Relaxed surfaces of Y5Ni2 (C2/c)

Miller indices refer to the conventional cell with roughly a = 16.1 Å, b = 6.2 Å, c = 6.7 Å, beta = 96.0°. A slab's termination, or an adsorbate's site, needn't be the most stable one. Unless it was free, the lattice is the bulk crystal's, which may come from another functional.

A (100) slab with Y4 beyond the crystal's formula (16 Ni and 44 Y atoms), relaxed in PBEsol:
60
Lattice="6.7606 0 0 0 12.6171 0 0 0 32.4174" pbc="T T F"
Y 4.996 0.589 7.948
Y 1.614 12.01 7.954
Y 0.9 2.812 8.721
Y 4.278 9.797 8.748
Y 4.209 3.777 8.838
Y 0.828 8.832 8.862
Ni 5.641 1.927 10.221
Ni 2.259 10.68 10.244
Ni 2.265 4.345 10.516
Ni 5.649 8.268 10.551
Y 3.098 0.691 10.704
Y 6.653 5.706 10.696
Y 3.275 6.906 10.699
Y 6.477 11.915 10.708
Y 0.797 2.73 12.179
Y 4.244 3.546 12.164
Y 0.871 9.064 12.196
Y 4.181 9.882 12.21
Y 1.844 5.606 13.711
Y 5.224 7.007 13.718
Y 5.153 0.66 13.776
Y 1.77 11.955 13.785
Ni 2.768 1.863 13.925
Ni 6.173 4.458 13.937
Ni 2.79 8.154 13.979
Ni 6.147 10.753 13.962
Y 0.86 2.727 15.64
Y 4.248 3.574 15.633
Y 0.861 9.043 15.68
Y 4.234 9.891 15.685
Y 6.643 5.881 16.733
Y 3.255 6.729 16.738
Y 3.256 0.427 16.777
Y 6.629 12.198 16.784
Ni 1.326 7.617 18.438
Ni 1.348 1.291 18.493
Ni 4.73 5.019 18.455
Ni 4.704 11.314 18.481
Y 5.724 2.495 18.642
Y 2.346 3.816 18.633
Y 5.653 8.764 18.699
Y 2.272 10.166 18.706
Y 3.319 0.424 20.239
Y 6.695 5.889 20.208
Y 3.246 6.707 20.222
Y 6.633 12.226 20.254
Y 1.018 2.464 21.714
Y 4.399 3.856 21.709
Y 0.841 8.866 21.719
Y 4.223 10.066 21.721
Ni 5.228 7.503 21.866
Ni 1.851 11.427 21.902
Ni 5.236 1.228 22.196
Ni 1.858 5.091 22.173
Y 3.288 6.939 23.556
Y 6.668 11.994 23.579
Y 3.216 0.342 23.696
Y 6.598 5.975 23.67
Y 5.881 2.565 24.469
Y 2.502 3.761 24.463

A (100) slab with Y8 beyond the crystal's formula (8 Ni and 28 Y atoms), relaxed in PBEsol:
36
Lattice="6.7606 0 0 0 12.6171 0 0 0 26.3795" pbc="T T F"
Y 5.853 8.883 8.169
Y 2.458 10.023 8.163
Y 6.644 12.244 9.02
Y 3.323 0.572 9.113
Y 3.311 6.704 9.112
Y 6.745 5.745 9.188
Ni 1.899 11.418 10.536
Ni 5.321 7.523 10.613
Ni 5.261 1.153 10.845
Y 0.882 2.532 10.816
Y 4.274 3.768 10.823
Ni 1.912 5.134 10.934
Y 1.014 8.755 10.901
Y 4.383 10.173 10.877
Y 3.281 0.444 12.476
Y 6.726 12.166 12.475
Y 6.702 5.844 12.579
Y 3.384 6.777 12.575
Y 5.73 2.686 13.805
Y 2.412 3.619 13.8
Y 5.833 9.018 13.904
Y 2.387 9.914 13.905
Ni 0.441 4.329 15.445
Y 1.339 0.708 15.479
Ni 3.853 8.31 15.535
Y 4.731 11.907 15.503
Y 4.84 5.695 15.556
Y 1.471 6.93 15.564
Ni 3.793 1.94 15.766
Ni 0.454 10.662 15.843
Y 2.369 3.718 17.191
Y 5.802 2.759 17.267
Y 5.791 8.891 17.266
Y 2.469 9.836 17.36
Y 3.261 0.58 18.21
Y 6.656 12.057 18.216

A (100) slab with Y2 beyond the crystal's formula (8 Ni and 22 Y atoms), relaxed in PBEsol:
30
Lattice="6.3086 0 0 0 6.7606 0 0 0 31.3305" pbc="T T F"
Y 0.488 1.786 7.749
Y 5.82 5.167 7.749
Y 3.779 2.69 9.205
Y 2.529 6.07 9.205
Ni 5.165 0.315 9.382
Ni 1.144 3.695 9.382
Y 0.446 1.689 11.118
Y 5.863 5.069 11.118
Y 3.571 0.783 12.209
Y 2.737 4.163 12.209
Ni 1.863 2.232 13.906
Ni 4.445 5.612 13.906
Y 5.624 3.188 14.139
Y 0.684 6.569 14.139
Y 3.564 0.809 15.665
Y 2.744 4.189 15.665
Y 0.684 1.809 17.192
Y 5.624 5.19 17.192
Ni 4.445 2.766 17.425
Ni 1.863 6.146 17.425
Y 3.571 0.834 19.122
Y 2.737 4.214 19.122
Y 5.863 3.309 20.213
Y 0.446 6.689 20.213
Ni 5.165 1.303 21.948
Ni 1.144 4.683 21.948
Y 2.529 2.308 22.125
Y 3.779 5.688 22.125
Y 5.82 3.211 23.581
Y 0.488 6.592 23.581

A (100) slab (8 Ni and 20 Y atoms), relaxed in PBEsol:
28
Lattice="6.3086 0 0 0 6.7606 0 0 0 30.2436" pbc="T T F"
Y 5.828 3.24 7.833
Y 0.481 6.62 7.833
Ni 5.162 1.333 9.441
Ni 1.147 4.713 9.441
Y 2.536 2.319 9.492
Y 3.773 5.699 9.492
Y 5.864 3.37 11.168
Y 0.444 6.75 11.168
Y 3.823 0.918 12.584
Y 2.486 4.299 12.584
Ni 1.318 1.916 12.948
Ni 4.991 5.296 12.948
Y 5.908 3.372 14.624
Y 0.401 6.752 14.624
Y 2.753 2.361 15.62
Y 3.555 5.742 15.62
Ni 1.836 0.438 17.296
Ni 4.472 3.818 17.296
Y 5.64 1.435 17.66
Y 0.669 4.815 17.66
Y 2.71 2.364 19.076
Y 3.599 5.744 19.076
Y 0.618 0.034 20.752
Ni 4.301 1.02 20.802
Y 5.69 3.414 20.752
Ni 2.008 4.4 20.802
Y 2.673 2.494 22.411
Y 3.635 5.874 22.411

A (100) slab with Y6 beyond the crystal's formula (12 Ni and 36 Y atoms), relaxed in PBEsol:
48
Lattice="6.7606 0 0 0 12.6171 0 0 0 30.2436" pbc="T T F"
Y 6.657 12.295 7.939
Y 3.287 0.506 7.968
Y 5.708 9.083 9.525
Ni 1.349 1.205 9.59
Ni 4.731 11.531 9.574
Y 2.323 10.275 9.657
Y 5.732 2.48 9.781
Y 2.33 3.674 9.757
Y 6.617 5.898 10.912
Y 3.296 6.875 10.934
Y 3.369 0.52 11.34
Y 6.76 12.227 11.324
Ni 1.883 5.137 12.443
Y 0.906 8.792 12.528
Y 4.295 10.098 12.536
Ni 5.273 7.511 12.635
Y 4.299 3.881 12.693
Y 0.928 2.585 12.774
Ni 1.929 11.315 13.017
Ni 5.305 1.387 13.091
Y 6.741 5.873 14.377
Y 3.343 6.705 14.412
Y 3.356 0.423 14.731
Y 6.75 12.245 14.707
Y 5.758 9.04 15.512
Y 2.364 9.835 15.536
Y 5.771 2.758 15.832
Y 2.373 3.589 15.867
Ni 3.809 8.076 17.153
Ni 0.424 10.765 17.226
Y 1.425 6.878 17.469
Ni 3.841 1.952 17.608
Y 4.815 5.581 17.55
Y 1.447 0.67 17.716
Y 4.818 11.982 17.707
Ni 0.47 4.326 17.8
Y 5.745 8.943 18.903
Y 2.354 9.853 18.919
Y 5.817 2.588 19.31
Y 2.496 3.565 19.332
Y 0.023 5.789 20.487
Y 3.381 6.983 20.462
Y 0.03 11.805 20.586
Y 3.406 0.38 20.718
Ni 1.004 8.258 20.654
Ni 4.383 10.549 20.67
Y 5.826 8.957 22.275
Y 2.456 9.785 22.305

A (100) slab with Y4 beyond the crystal's formula (4 Ni and 14 Y atoms), relaxed in PBEsol:
18
Lattice="6.3086 0 0 0 6.7606 0 0 0 24.4022" pbc="T T F"
Y 0.487 1.793 7.832
Y 5.821 5.173 7.832
Y 3.591 0.859 8.775
Y 2.717 4.239 8.775
Ni 1.883 2.251 10.334
Ni 4.426 5.631 10.334
Y 5.65 3.207 10.644
Y 0.659 6.588 10.644
Y 3.539 0.809 12.201
Y 2.77 4.189 12.201
Y 0.659 1.79 13.758
Y 5.65 5.171 13.758
Ni 4.426 2.747 14.068
Ni 1.883 6.127 14.068
Y 3.591 0.758 15.628
Y 2.717 4.138 15.628
Y 5.821 3.205 16.57
Y 0.487 6.585 16.57

A (100) slab with Y10 beyond the crystal's formula (12 Ni and 40 Y atoms), relaxed in PBEsol:
52
Lattice="6.7606 0 0 0 12.6171 0 0 0 31.3305" pbc="T T F"
Y 5.07 0.379 7.837
Y 1.69 12.238 7.837
Y 6.1 3.707 9.206
Y 2.719 8.91 9.206
Y 2.703 2.461 9.365
Y 6.083 10.156 9.365
Ni 0.248 1.228 9.471
Ni 3.628 11.389 9.471
Y 1.814 5.761 11.105
Y 5.194 6.856 11.105
Y 5.022 0.447 11.186
Y 1.641 12.17 11.186
Y 0.786 2.739 12.189
Y 4.186 3.574 12.244
Y 0.805 9.043 12.244
Y 4.166 9.878 12.189
Ni 5.611 1.862 13.917
Ni 2.231 4.454 13.86
Ni 5.611 8.163 13.86
Ni 2.231 10.756 13.917
Y 6.568 5.635 14.06
Y 3.188 6.982 14.06
Y 3.192 0.681 14.187
Y 6.573 11.937 14.187
Y 0.804 2.75 15.654
Y 4.193 3.558 15.676
Y 0.813 9.059 15.676
Y 4.185 9.867 15.654
Y 1.805 5.628 17.144
Y 5.186 6.989 17.144
Y 5.19 0.674 17.27
Y 1.81 11.943 17.27
Ni 6.147 4.447 17.414
Ni 2.767 8.17 17.414
Ni 2.766 1.855 17.47
Ni 6.147 10.763 17.47
Y 0.812 2.734 19.086
Y 4.211 3.57 19.142
Y 0.831 9.047 19.142
Y 4.192 9.883 19.086
Y 6.737 5.862 20.145
Y 3.356 6.756 20.145
Y 3.184 0.548 20.225
Y 6.564 12.069 20.225
Ni 4.75 5.081 21.86
Ni 1.37 7.537 21.86
Y 2.294 3.848 21.965
Y 5.675 8.769 21.965
Y 5.659 2.601 22.125
Y 2.278 10.016 22.125
Y 6.688 5.93 23.494
Y 3.308 6.687 23.494

A (100) slab with Y2 beyond the crystal's formula (16 Ni and 42 Y atoms), relaxed in PBEsol:
58
Lattice="6.7606 0 0 0 12.6171 0 0 0 32.4174" pbc="T T F"
Y 0.531 0.011 8.278
Y 1.023 3.289 8.785
Y 4.39 3.409 8.782
Y 0.624 9.134 8.889
Y 4.131 10.274 8.906
Ni 5.978 1.755 10.087
Ni 2.046 10.83 10.346
Y 3.214 6.944 10.419
Y 3.181 0.695 10.522
Ni 5.505 8.392 10.536
Ni 2.482 4.346 10.564
Y 6.532 5.783 10.675
Y 6.423 11.851 11.104
Y 0.883 2.655 12.076
Y 4.369 3.45 12.121
Y 0.788 8.935 12.255
Y 4.072 9.82 12.274
Y 1.856 5.574 13.541
Y 5.153 6.946 13.683
Y 1.816 11.935 13.823
Y 5.158 0.649 13.899
Ni 2.814 1.859 13.88
Ni 6.214 4.429 13.87
Ni 6.131 10.734 13.974
Ni 2.743 8.117 14.072
Y 0.891 2.723 15.575
Y 4.25 3.585 15.575
Y 0.852 9.061 15.728
Y 4.221 9.893 15.738
Y 6.656 5.879 16.679
Y 3.264 6.71 16.69
Y 3.225 0.432 16.843
Y 6.626 12.186 16.843
Ni 1.374 7.655 18.345
Ni 4.745 5.037 18.443
Ni 1.302 1.295 18.537
Y 5.718 2.506 18.519
Ni 4.663 11.342 18.547
Y 2.3 3.836 18.595
Y 5.723 8.825 18.735
Y 2.26 10.198 18.876
Y 0.045 5.951 20.144
Y 3.328 6.837 20.162
Y 3.233 0.499 20.342
Y 6.508 12.322 20.297
Y 4.454 3.92 21.314
Y 4.344 9.989 21.743
Y 0.935 2.46 21.895
Ni 5.371 7.379 21.882
Ni 1.634 11.426 21.853
Y 0.902 8.828 21.999
Ni 2.071 4.942 22.071
Ni 4.899 1.399 22.33
Y 6.745 5.497 23.511
Y 3.492 6.638 23.529
Y 6.486 12.362 23.636
Y 3.093 12.482 23.632
Y 3.586 3.143 24.139

A (100) slab with Y6 beyond the crystal's formula (4 Ni and 16 Y atoms), relaxed in PBEsol:
20
Lattice="6.3086 0 0 0 6.7606 0 0 0 26.3795" pbc="T T F"
Y 2.669 2.321 8.082
Y 3.639 5.701 8.082
Y 5.868 3.274 9.056
Y 0.44 6.654 9.056
Ni 1.228 1.891 10.655
Ni 5.081 5.271 10.655
Y 3.831 0.928 10.867
Y 2.478 4.308 10.867
Y 5.864 3.354 12.495
Y 0.445 6.734 12.495
Y 2.71 2.38 13.885
Y 3.599 5.76 13.885
Y 5.632 1.425 15.513
Y 0.677 4.806 15.513
Ni 1.926 0.463 15.724
Ni 4.382 3.843 15.724
Y 2.714 2.46 17.323
Y 3.595 5.84 17.323
Y 0.485 0.033 18.298
Y 5.824 3.413 18.298

A (100) slab with Y beyond the crystal's formula (14 Ni and 36 Y atoms), relaxed in PBEsol:
50
Lattice="6.7606 0 0 0 12.6171 0 0 0 30.2436" pbc="T T F"
Y 3.287 0.28 7.917
Y 6.673 12.086 7.933
Y 2.359 3.611 9.448
Ni 1.385 1.094 9.522
Ni 4.735 11.318 9.548
Y 5.691 8.832 9.571
Y 5.723 2.365 9.653
Y 2.312 10.093 9.669
Ni 4.652 4.787 9.886
Y 6.712 5.819 11.113
Y 3.31 6.732 11.052
Y 3.379 0.386 11.258
Y 0.006 12.115 11.267
Y 0.933 2.486 12.636
Y 4.29 3.858 12.567
Y 0.915 8.748 12.612
Y 4.298 10.041 12.563
Ni 5.285 7.506 12.748
Ni 1.87 5.07 12.858
Ni 5.303 1.332 12.976
Ni 1.937 11.276 12.986
Y 3.343 6.717 14.54
Y 6.711 5.885 14.578
Y 3.371 0.394 14.657
Y 6.754 12.228 14.65
Y 5.743 9.069 15.587
Y 2.359 9.852 15.593
Y 5.771 2.746 15.703
Y 2.402 3.578 15.665
Ni 3.811 8.131 17.267
Ni 0.416 10.804 17.258
Ni 0.483 4.393 17.386
Ni 3.829 1.957 17.495
Y 1.438 0.714 17.631
Y 1.42 6.977 17.607
Y 4.823 5.605 17.676
Y 4.816 12.039 17.681
Y 5.735 9.077 18.985
Y 2.347 9.965 18.977
Y 2.402 3.644 19.13
Y 5.804 2.731 19.191
Ni 4.461 4.675 20.358
Y 3.391 7.097 20.59
Y 0.041 11.987 20.575
Y 3.423 0.631 20.672
Ni 0.968 8.369 20.722
Ni 4.379 10.762 20.695
Y 6.755 5.852 20.795
Y 5.827 9.183 22.327
Y 2.441 9.994 22.31

A (100) slab with Y13 beyond the crystal's formula (14 Ni and 48 Y atoms), relaxed in PBEsol:
62
Lattice="6.7606 0 0 0 12.6171 0 0 0 34.3947" pbc="T T F"
Y 5.862 8.707 8.109
Y 2.507 9.906 8.095
Y 3.276 6.542 9.097
Y 0.023 11.942 9.092
Y 6.699 5.553 9.179
Y 3.377 0.453 9.251
Ni 5.305 7.377 10.577
Ni 1.985 11.407 10.715
Y 0.939 2.408 10.794
Y 0.988 8.669 10.791
Y 4.38 10.027 10.827
Y 4.249 3.651 10.857
Ni 1.875 4.996 10.945
Y 3.329 0.469 12.59
Y 6.659 5.796 12.578
Y 3.341 6.698 12.556
Y 0.005 12.092 12.62
Y 2.392 3.545 13.743
Y 2.436 9.856 13.747
Y 5.789 2.721 13.826
Y 5.809 8.994 13.771
Ni 0.464 4.442 15.429
Ni 3.847 8.179 15.45
Ni 0.476 10.732 15.381
Ni 3.841 1.848 15.461
Y 1.426 0.649 15.649
Y 1.443 6.971 15.633
Y 4.81 11.924 15.623
Y 4.81 5.643 15.655
Y 5.806 2.75 17.213
Y 2.426 3.558 17.182
Y 5.812 9.056 17.202
Y 2.42 9.869 17.193
Y 3.422 0.665 18.74
Y 0.045 5.66 18.746
Y 3.423 7.001 18.772
Y 0.029 11.955 18.762
Ni 4.391 4.461 18.934
Ni 4.385 10.747 18.945
Ni 1.008 1.866 18.966
Ni 0.996 8.193 19.014
Y 2.443 3.588 20.569
Y 5.797 9.069 20.648
Y 2.423 9.931 20.623
Y 5.84 2.764 20.652
Y 1.573 0.512 21.817
Y 4.903 5.84 21.804
Y 1.467 6.834 21.775
Y 4.891 12.228 21.838
Ni 6.357 1.313 23.449
Y 3.984 2.657 23.538
Y 0.533 3.9 23.601
Y 3.852 8.899 23.568
Y 0.484 10.257 23.604
Ni 6.247 7.519 23.68
Ni 2.927 11.549 23.818
Y 4.856 5.855 25.144
Y 1.533 0.755 25.216
Y 1.449 6.984 25.303
Y 4.956 12.384 25.298
Y 5.725 9.02 26.3
Y 2.37 10.219 26.286
